Relaxed surfaces of Sb11S18 (P1)

Miller indices refer to the conventional cell with roughly a = 6.9 Å, b = 7.7 Å, c = 15.4 Å, alpha = 75.8°, beta = 81.2°, gamma = 73.5°. A slab's termination, or an adsorbate's site, needn't be the most stable one. Unless it was free, the lattice is the bulk crystal's, which may come from another functional.

A (11-1) slab (54 S and 33 Sb atoms), relaxed in r2SCAN+rVV10 with the first 35 atoms held:
87
Lattice="8.6644 0 0 -1.6586 17.4131 0 0 0 29.3893" pbc="T T F"
Sb 3.188 14.253 11.856
Sb 5.921 0.414 12.019
S 6.152 13.958 12.305
S 6.647 17.25 12.346
S 2.947 4.047 12.492
Sb 5.385 4.499 12.651
S 0.605 12.372 13.186
Sb 6.672 11.749 13.27
S 5.994 2.304 13.647
S 4.052 10.819 13.636
S 3.408 16.313 13.616
Sb 1.462 9.737 13.845
S 7.721 8.848 14.086
Sb 0.466 2.334 14.163
Sb 6.136 15.644 14.223
Sb 4.88 7.775 14.431
S 2.38 7.339 14.456
S 0.115 15.674 14.51
S 5.417 5.42 14.979
S 2.719 1.54 15.085
Sb 0.649 13.415 15.451
S 3.203 13.845 15.489
S 0.829 4.395 15.639
S 8.076 0.869 15.843
S 6.547 12.481 15.792
Sb 4.104 11.516 16.034
S 1.532 10.473 16.271
Sb 7.56 9.37 16.66
Sb -0.054 17.385 16.735
S 5.098 8.597 16.799
Sb 2.679 3.546 16.898
S 5.064 2.968 17.225
S 2.91 17.089 17.184
S -0.295 7.179 17.37
Sb 2.143 7.63 17.53
Sb -0.947 14.997 6.832
S 0.237 10.851 7.356
S 1.279 14.213 7.415
Sb 1.338 8.862 8.191
S 3.75 9.6 8.213
S 6.678 13.491 8.348
S -0.819 17.092 8.31
Sb 7.254 0.47 8.549
S 7.284 7.366 8.721
Sb 4.481 6.539 8.837
Sb 0.293 12.604 9.092
S 2.153 5.65 9.174
Sb 7.793 4.88 9.321
Sb 2.051 16.693 9.311
S 5.408 4.298 9.368
S 3.351 12.75 9.694
S 4.407 15.968 10.078
S 7.704 1.978 10.268
S 6.443 10.696 10.437
Sb 3.887 10.491 10.476
S 1.034 9.272 10.617
S 4.011 1.269 10.794
Sb 7.25 8.357 10.992
S 1.05 15.262 10.967
S 4.623 7.366 11.176
Sb 2.044 6.155 11.584
S -0.437 5.333 11.71
Sb 3.628 15.002 18.306
S 6.124 15.657 18.295
S 1.812 2.029 18.492
S 2.734 5.426 18.536
Sb 5.712 5.413 18.81
S 0.946 13.806 18.916
Sb 4.565 1.304 19.102
Sb 7.023 12.79 19.061
S 4.77 11.432 19.275
S 7.15 1.409 19.371
Sb 1.705 11.191 19.427
S 8.032 4.93 19.661
S -0.627 10.607 19.828
S 5.534 7.894 19.991
S 2.064 8.48 20.122
S 0.044 16.955 20.502
S 4.889 4.058 20.727
S 3.321 15.866 20.656
Sb 6.312 16.272 20.659
Sb 7.183 3.195 21.084
S 3.924 8.302 21.119
Sb 1.08 14.844 21.157
S 6.85 13.779 21.312
Sb 4.605 10.981 21.597
S 2.282 11.601 21.821

A (01-2) slab (54 S and 33 Sb atoms), relaxed in r2SCAN+rVV10 with the first 33 atoms held:
87
Lattice="6.6421 0 0 -0.5617 23.4192 0 0 0 28.7031" pbc="T T F"
S 2.926 3.456 11.758
S 2.12 8.241 11.872
S 0.771 18.629 12.039
S 5.414 10.062 12.099
S 0.854 0.541 12.205
Sb 3.009 14.618 12.579
Sb 2.401 21.602 12.66
S 4.28 19.872 12.847
Sb 4.254 7.487 12.92
Sb -0.089 16.642 13.257
S 1.875 11.891 13.369
S 6.156 3.288 13.525
S 4.021 0.003 13.944
S 5.031 13.909 13.9
Sb 1.725 2.098 13.987
S 3.238 5.434 14.129
Sb 0.943 9.599 14.082
S 2.04 15.986 14.401
S 0.036 7.039 14.823
Sb 4.091 11.665 14.77
S 1.604 20.666 14.906
Sb 3.902 19.257 15.128
S 5.953 17.852 15.344
S 3.039 9.056 15.404
Sb 5.569 4.569 15.549
S 0.66 0.282 15.611
Sb 2.101 6.536 16.135
S -0.187 10.741 16.176
Sb 2.622 22.602 16.188
S 4.778 20.976 16.49
S 4.534 2.342 16.604
S 1.185 4.163 16.831
S 3.184 12.73 16.771
S 6.087 14.092 7.055
S 5.379 6.195 7.533
S 6.332 1.103 7.597
Sb 0.559 4.635 7.948
Sb 0.345 20.407 8.049
S 1.563 0.712 8.158
Sb 1.38 13.67 8.297
S -0.381 18.135 8.48
Sb 4.165 22.662 8.592
S 3.747 9.065 8.67
Sb 4.858 15.217 9.157
Sb 5.825 7.884 9.294
S 0.776 11.448 9.314
S 2.428 20.162 9.261
S 1.821 6.072 9.39
Sb 1.679 17.773 9.932
S 5.827 21.546 9.917
S 6.454 3.333 10.04
S 4.2 12.989 10.096
S 0.465 15.063 10.267
Sb 1.944 1.701 10.434
S 4.142 0.468 10.595
Sb 3.129 10.316 10.691
S 4.942 6.167 10.917
Sb 6.296 12.364 11.426
S 4.106 16.506 11.408
Sb 0.864 5.092 11.585
Sb 4.757 15.575 17.039
S 2.732 18.091 16.958
Sb 5.407 8.701 17.289
S 0.114 14.165 17.475
Sb -0.005 1.681 17.677
S 4.434 5.867 18.002
Sb 2.325 10.792 18.132
S 5.938 17.429 18.395
S 0.747 7.801 18.492
S 1.458 20.694 18.484
Sb 3.772 19.659 18.714
S 5.242 22.947 18.836
Sb 3.26 3.896 18.989
S 3.433 14.988 19.123
S 4.473 10.019 19.169
Sb 6.067 13.094 19.547
S 2.486 0.809 19.908
Sb 6.319 5.891 20.021
S 1.661 12.124 20.087
S 5.416 3.432 20.165
Sb 4.879 16.452 20.299
Sb 1.143 21.964 20.55
S 1.945 5.25 20.66
Sb 4.705 0.344 20.887
S -0.177 15.004 21.285
S 3.725 18.176 21.274
S 3.399 21.485 21.487

A (01-2) slab (90 S and 55 Sb atoms), relaxed in r2SCAN+rVV10 with the first 34 atoms held:
145
Lattice="6.6421 0 0 -0.5617 23.4192 0 0 0 38.1673" pbc="T T F"
S 4.778 20.976 16.49
S 4.534 2.342 16.604
S 1.185 4.163 16.831
S 3.184 12.73 16.771
S 2.705 18.061 16.937
Sb 5.423 8.719 17.311
Sb 4.815 15.703 17.392
S 0.051 13.973 17.579
Sb 0.025 1.588 17.652
Sb 2.325 10.743 17.989
S 4.289 5.992 18.101
S 1.365 20.808 18.257
S 0.802 8.01 18.632
S 5.873 17.524 18.676
Sb 3.577 19.619 18.72
Sb 3.357 3.7 18.814
S 5.09 22.954 18.861
S 4.453 10.087 19.133
Sb -0.138 5.766 19.502
S 2.45 1.14 19.555
S 4.018 14.767 19.638
Sb 6.315 13.358 19.86
S 5.452 3.157 20.136
S 1.724 11.953 20.076
S 2.512 17.802 20.343
Sb 0.779 22.089 20.281
Sb 4.514 0.637 20.868
S 2.227 4.842 20.908
Sb 5.035 16.703 20.92
S 0.549 15.077 21.222
S -0.257 19.862 21.336
S 5.598 6.831 21.503
S 3.037 21.683 21.563
S 5.119 12.162 21.669
S 5.69 14.436 6.754
S 6.356 1.277 7.6
S 5.377 6.141 7.62
Sb 1.119 13.872 7.79
Sb 0.439 20.663 7.872
Sb 0.628 4.663 8.01
S -0.087 18.291 8.143
S 1.576 0.853 8.19
S 3.747 9.001 8.538
Sb 4.175 22.828 8.516
S 0.454 11.757 8.858
Sb 4.794 15.514 8.905
S 2.5 20.369 9.113
Sb 5.86 7.899 9.291
S 1.844 6.173 9.415
Sb 1.807 18.007 9.747
S 0.47 15.284 9.795
S 5.84 21.616 9.773
S 3.976 13.406 9.979
S 6.483 3.411 10.104
Sb 1.895 1.718 10.513
Sb 3.067 10.307 10.458
S 4.127 0.505 10.581
Sb 6.157 12.657 10.983
S 5.039 6.354 11.082
S 4.492 16.802 11.422
S 3.001 3.486 11.635
Sb 0.981 5.148 11.625
S 5.285 10.409 11.64
S 0.703 18.867 11.751
S 2.207 8.393 11.873
S 0.771 0.557 12.273
Sb 3.158 15.12 12.589
Sb 2.454 21.623 12.68
S 4.4 20.087 12.848
Sb 0.107 16.831 13.044
Sb 4.294 7.741 13.077
S 1.776 12.021 13.38
S 6.224 3.379 13.502
S 4.955 14.055 13.858
S 3.988 0.08 13.967
S 3.31 5.662 14.035
Sb 1.702 2.028 14.123
Sb 0.841 9.833 14.141
S 2.484 16.855 14.25
Sb 3.966 11.823 14.643
S 0.051 7.003 14.844
S 1.626 20.654 14.878
Sb 3.846 19.155 15.029
S 5.987 17.863 15.146
S 2.908 9.14 15.369
S 0.626 0.283 15.595
Sb 5.603 4.638 15.551
Sb 2.091 6.597 16.151
Sb 2.729 22.528 16.224
S -0.211 10.776 16.265
Sb 1.186 2.761 22.012
Sb 0.571 9.898 22.166
S 2.526 8.229 22.371
Sb 1.87 19.076 22.386
Sb 4.688 4.823 22.659
S 0.071 0.128 22.803
S 3.717 14.846 22.993
S 3.234 2.152 23.279
S 1.641 11.688 23.481
Sb 5.927 13.716 23.515
S 0.823 17.061 23.471
Sb 5.193 21.193 23.544
S 0.136 4.074 23.813
S 4.378 18.703 24.294
Sb 1.716 23.212 24.251
S -0.214 8.927 24.407
Sb 2.069 7.499 24.59
S 4.159 6.111 24.694
S 0.651 20.79 24.822
Sb 3.208 16.044 25.083
S 4.994 12.045 25.248
Sb -0.258 18.048 25.534
Sb 0.576 10.996 25.664
S 3.982 22.252 25.65
S 5.517 15.768 26.083
S 0.824 6.165 26.223
S 2.947 8.984 26.247
S 2.239 13.921 26.212
S 1.487 0.888 26.269
Sb 3.099 3.837 26.628
Sb 2.937 20.215 26.759
S 5.09 2.382 26.921
Sb -0.036 22.419 27.609
S 6.116 8.998 27.796
S 2.35 17.244 27.812
S 4.21 5.731 27.882
Sb 3.991 13.511 27.895
Sb 1.638 7.733 28.02
S 4.97 19.478 28.072
Sb 0.783 15.387 28.479
S 3.272 11.237 28.559
S 2.036 21.521 28.641
S 1.866 3.322 28.785
Sb 4.46 1.329 29.028
S 0.05 0.341 29.567
Sb 3.98 17.857 29.666
S -0.107 12.253 29.775
Sb 3.453 4.708 29.943
S 2.654 14.53 29.89
Sb 5.814 9.896 30.065
S 6.006 16.628 30.185
S 5.108 3.136 30.636
Sb 2.106 11.736 30.701
S 1.421 9.337 30.892
S 2.751 6.214 31.426
